Relaxed structures: Ni(111) on MoN-ended MoN(11−20) (δ-MoN structure)

The metal film is strained to fit the substrate, and the learned potential PET-MAD placed it. DFT then relaxed the substrate's upper half and the film's two nearest planes, with the rest of the film rigid.

The substrate's slab alone (48 Mo and 48 N atoms), relaxed in r2SCAN+rVV10:
96
Lattice="0 -11.2597 0 9.9133 -5.6299 0 0 0 27.2131" pbc="T T F"
N 7.589 -12.597 5.5
N 2.324 -9.783 5.5
N 7.589 -6.967 5.5
N 2.324 -4.153 5.5
Mo 7.417 -14.045 6.699
N 3.948 -12.724 6.704
Mo 2.497 -11.231 6.699
Mo 7.474 -11.222 6.731
N 5.965 -9.908 6.703
Mo 2.439 -8.409 6.731
Mo 7.417 -8.415 6.699
N 3.948 -7.094 6.704
Mo 2.497 -5.601 6.699
Mo 7.474 -5.592 6.731
N 5.965 -4.278 6.703
Mo 2.439 -2.779 6.731
N 8.922 -15.46 6.777
N 8.922 -9.83 6.777
N 0.992 -7.015 6.776
N 0.992 -1.385 6.776
Mo 5.124 -14.155 7.994
Mo 9.874 -14.073 8.04
Mo 0.04 -11.259 8.04
Mo 4.79 -11.34 7.994
Mo 5.124 -8.525 7.994
Mo 9.874 -8.443 8.04
Mo 4.79 -5.71 7.994
Mo 0.04 -5.629 8.04
N 6.64 -12.565 8.051
N 3.274 -9.75 8.051
N 6.64 -6.935 8.051
N 3.274 -4.12 8.051
Mo 7.367 -14.084 9.38
Mo 2.546 -11.269 9.38
Mo 7.367 -8.454 9.38
Mo 2.546 -5.639 9.38
N 4.131 -12.714 9.498
N 9.088 -12.714 9.497
N 0.826 -9.899 9.497
N 5.782 -9.899 9.498
N 4.131 -7.084 9.498
N 9.088 -7.084 9.497
N 0.826 -4.269 9.497
N 5.782 -4.269 9.498
Mo 7.503 -11.269 9.615
Mo 2.41 -8.454 9.615
Mo 7.503 -5.639 9.615
Mo 2.41 -2.824 9.615
N 8.251 -15.348 10.906
Mo 4.99 -14.053 10.922
N 6.616 -12.7 10.906
Mo 4.923 -11.238 10.922
Mo 9.821 -11.218 10.879
N 3.298 -9.884 10.906
N 8.251 -9.719 10.906
Mo 0.093 -8.403 10.879
Mo 4.99 -8.423 10.922
N 6.616 -7.07 10.906
N 1.662 -6.904 10.906
Mo 4.923 -5.608 10.922
Mo 9.821 -5.588 10.879
N 3.298 -4.254 10.906
Mo 0.093 -2.773 10.879
N 1.662 -1.274 10.906
N 4.077 -12.705 12.326
N 9.064 -12.743 12.337
Mo 7.475 -11.243 12.33
N 0.85 -9.928 12.337
N 5.836 -9.89 12.326
Mo 2.438 -8.428 12.331
N 4.077 -7.075 12.326
N 9.064 -7.113 12.337
Mo 7.475 -5.613 12.33
N 0.85 -4.298 12.337
N 5.836 -4.26 12.326
Mo 2.438 -2.798 12.331
Mo 7.398 -14.073 12.537
Mo 2.516 -11.258 12.537
Mo 7.398 -8.443 12.537
Mo 2.516 -5.628 12.537
Mo 9.754 -16.793 13.53
Mo 5.087 -14.006 13.541
Mo 4.827 -11.191 13.541
Mo 9.754 -11.163 13.53
Mo 5.087 -8.376 13.541
Mo 0.16 -8.348 13.53
Mo 4.827 -5.561 13.541
Mo 0.16 -2.719 13.53
N 8.373 -15.401 13.706
N 6.493 -12.583 13.673
N 3.42 -9.768 13.673
N 8.373 -9.771 13.706
N 1.54 -6.956 13.707
N 6.493 -6.953 13.673
N 3.42 -4.138 13.673
N 1.54 -1.326 13.707

The strained film alone (84 Ni atoms), relaxed in r2SCAN+rVV10:
84
Lattice="0 -11.2597 0 9.9133 -5.6299 0 0 0 27.2131" pbc="T T F"
Ni 9.752 -14.407 16.053
Ni 7.391 -13.603 16.053
Ni 5.031 -12.798 16.053
Ni 2.671 -11.994 16.053
Ni 9.28 -11.994 16.053
Ni 0.31 -11.19 16.053
Ni 6.919 -11.19 16.053
Ni 4.559 -10.386 16.053
Ni 2.199 -9.581 16.053
Ni 8.807 -9.581 16.053
Ni 6.447 -8.777 16.053
Ni 4.087 -7.973 16.053
Ni 1.726 -7.168 16.053
Ni 8.335 -7.168 16.053
Ni 5.975 -6.364 16.053
Ni 3.615 -5.56 16.053
Ni 1.254 -4.756 16.053
Ni 7.863 -4.756 16.053
Ni 5.503 -3.951 16.053
Ni 3.143 -3.147 16.053
Ni 0.782 -2.343 16.053
Ni 9.268 -15.755 18.023
Ni 6.908 -14.951 18.023
Ni 8.796 -13.342 18.023
Ni 6.436 -12.538 18.023
Ni 4.076 -11.733 18.023
Ni 1.716 -10.929 18.023
Ni 8.324 -10.929 18.023
Ni 5.964 -10.125 18.023
Ni 3.604 -9.321 18.023
Ni 1.244 -8.517 18.023
Ni 7.852 -8.517 18.023
Ni 5.492 -7.712 18.023
Ni 3.132 -6.908 18.023
Ni 9.741 -6.908 18.023
Ni 0.771 -6.104 18.023
Ni 7.38 -6.104 18.023
Ni 5.02 -5.299 18.023
Ni 2.66 -4.495 18.023
Ni 0.299 -3.691 18.023
Ni 4.548 -2.887 18.023
Ni 2.188 -2.082 18.023
Ni 8.313 -14.691 20.003
Ni 5.953 -13.887 20.003
Ni 3.592 -13.083 20.003
Ni 7.841 -12.278 20.003
Ni 5.481 -11.474 20.003
Ni 3.12 -10.67 20.003
Ni 9.729 -10.67 20.003
Ni 0.76 -9.865 20.003
Ni 7.369 -9.866 20.003
Ni 5.008 -9.061 20.003
Ni 2.648 -8.257 20.003
Ni 9.257 -8.257 20.003
Ni 0.288 -7.453 20.003
Ni 6.897 -7.453 20.003
Ni 4.536 -6.648 20.003
Ni 2.176 -5.844 20.003
Ni 8.785 -5.844 20.003
Ni 6.425 -5.04 20.003
Ni 4.064 -4.236 20.003
Ni 1.704 -3.431 20.003
Ni 1.232 -1.019 20.003
Ni 9.729 -14.423 22.004
Ni 7.369 -13.619 22.004
Ni 5.009 -12.815 22.004
Ni 2.648 -12.01 22.004
Ni 9.257 -12.01 22.004
Ni 0.288 -11.206 22.004
Ni 6.897 -11.206 22.004
Ni 4.536 -10.402 22.004
Ni 2.176 -9.597 22.004
Ni 8.785 -9.597 22.004
Ni 6.425 -8.793 22.004
Ni 4.064 -7.989 22.004
Ni 1.704 -7.185 22.004
Ni 8.313 -7.185 22.004
Ni 5.953 -6.38 22.004
Ni 3.592 -5.576 22.004
Ni 1.232 -4.772 22.004
Ni 7.841 -4.772 22.004
Ni 5.481 -3.968 22.004
Ni 3.12 -3.163 22.004
Ni 0.76 -2.359 22.004
